Relaxed structures from a DFT study of the gas-phase reaction Si(CH3)3(N(CH3)2) + HOSiH2OSiH2OH → Si(CH3)3(OSiH2OSiH2OH) + HN(CH3)2; second reactant: a molecular model of a pair of neighbouring silanols, surface modeled: silica

They can include metastable forms and fragments. Learned potentials proposed many of the starting structures.

The products' complex (5 C, 21 H, 1 N, 3 O and 3 Si atoms, singlet), relaxed in ωB97X-D3(BJ):
33
pbc="F F F"
C -2.906 -0.761 1.472
H -3.007 0.328 1.361
H -2.98 -1.017 2.547
H -3.751 -1.236 0.949
N -1.653 -1.204 0.867
C -1.419 -2.637 1.024
H -2.198 -3.196 0.482
H -0.445 -2.907 0.589
H -1.431 -2.965 2.081
Si 1.088 1.657 0.103
C -0.644 2.186 0.534
H -0.768 3.268 0.366
H -1.373 1.658 -0.1
H -0.877 1.984 1.592
C 2.343 2.598 1.112
H 3.366 2.265 0.876
H 2.284 3.68 0.907
H 2.177 2.447 2.191
C 1.415 1.873 -1.719
H 0.63 1.383 -2.315
H 1.422 2.944 -1.981
H 2.391 1.454 -2.011
O -1.152 -0.623 -1.763
H -1.432 -0.812 -0.821
Si -0.062 -1.639 -2.413
H -0.594 -3.022 -2.54
H 0.313 -1.099 -3.74
O 1.296 -1.765 -1.494
Si 2.054 -1.19 -0.177
H 3.41 -0.737 -0.577
H 2.142 -2.271 0.834
O 1.233 0.044 0.505
H -0.87 -0.688 1.257

The reactants' complex (5 C, 21 H, 1 N, 3 O and 3 Si atoms, singlet), relaxed in ωB97X-D3(BJ):
33
pbc="F F F"
C 2.303 -0.862 -0.988
H 2.886 -0.02 -0.593
H 2.531 -0.973 -2.066
H 2.645 -1.776 -0.475
N 0.876 -0.656 -0.737
C 0.095 -1.818 -1.17
H 0.407 -2.715 -0.609
H -0.974 -1.657 -0.972
H 0.226 -2.031 -2.248
Si 0.203 0.906 -1.223
C -1.429 1.15 -0.355
H -1.926 2.046 -0.761
H -2.115 0.3 -0.486
H -1.292 1.31 0.725
C 1.403 2.242 -0.715
H 1.685 2.149 0.345
H 2.321 2.238 -1.323
H 0.924 3.226 -0.846
C -0.046 0.941 -3.078
H -0.798 0.204 -3.4
H -0.395 1.935 -3.401
H 0.892 0.726 -3.614
O 0.726 -1.082 1.943
H 0.779 -0.826 0.973
Si 0.3 0.065 3.026
H 0.86 -0.322 4.341
H 0.791 1.404 2.61
O -1.333 0.163 3.157
Si -2.579 -0.808 2.716
H -3.67 0.013 2.143
H -3.056 -1.524 3.925
O -2.092 -1.866 1.555
H -1.149 -2.081 1.6
